Relaxed structures from a DFT study of gaseous Mo(dmae); name: (2-dimethylaminoethoxo)molybdenum

They can include metastable forms and fragments. An ion may have rearranged or come apart. Learned potentials proposed many of the starting structures.

The neutral form of Mo(dmae) (4 C, 10 H, 1 Mo, 1 N and 1 O atoms, sextet), relaxed in ωB97X-D3(BJ):
17
pbc="F F F"
Mo 2.322 -1.084 -0.173
O 1.088 -1.964 1.04
C -0.194 -1.47 1.307
C -0.745 -0.719 0.099
N 0.237 0.265 -0.386
C 0.357 1.411 0.519
C -0.083 0.717 -1.739
H -0.187 -0.812 2.199
H -0.879 -2.306 1.543
H -0.912 -1.44 -0.716
H -1.716 -0.234 0.33
H -0.598 1.965 0.603
H 0.659 1.075 1.521
H 1.131 2.095 0.142
H 0.702 1.401 -2.094
H -1.056 1.246 -1.776
H -0.125 -0.146 -2.418

The cation of Mo(dmae) (4 C, 10 H, 1 Mo, 1 N and 1 O atoms, charge +1, quintet), relaxed in ωB97X-D3(BJ):
17
pbc="F F F"
Mo 2.096 -0.926 -0.242
O 1.12 -1.879 1.069
C -0.215 -1.471 1.332
C -0.749 -0.739 0.108
N 0.283 0.235 -0.384
C 0.387 1.403 0.527
C -0.051 0.695 -1.752
H -0.241 -0.835 2.234
H -0.838 -2.356 1.536
H -0.92 -1.459 -0.707
H -1.697 -0.211 0.306
H -0.58 1.931 0.576
H 0.665 1.075 1.537
H 1.151 2.097 0.15
H 0.723 1.39 -2.106
H -1.023 1.217 -1.753
H -0.11 -0.167 -2.431

The anion of Mo(dmae) (4 C, 10 H, 1 Mo, 1 N and 1 O atoms, charge -1, quintet), relaxed in ωB97X-D3(BJ):
17
pbc="F F F"
Mo 3.314 -1.362 0.101
O 1.693 -0.578 0.92
C 0.455 -1.206 1.024
C -0.7 -0.197 0.986
N -0.839 0.631 -0.211
C -0.851 -0.139 -1.441
C 0.104 1.74 -0.292
H 0.359 -1.769 1.982
H 0.3 -1.961 0.224
H -1.647 -0.759 1.121
H -0.602 0.484 1.848
H -1.157 0.511 -2.279
H -1.585 -0.959 -1.363
H 0.135 -0.58 -1.696
H 1.144 1.417 -0.485
H -0.218 2.427 -1.096
H 0.096 2.299 0.657
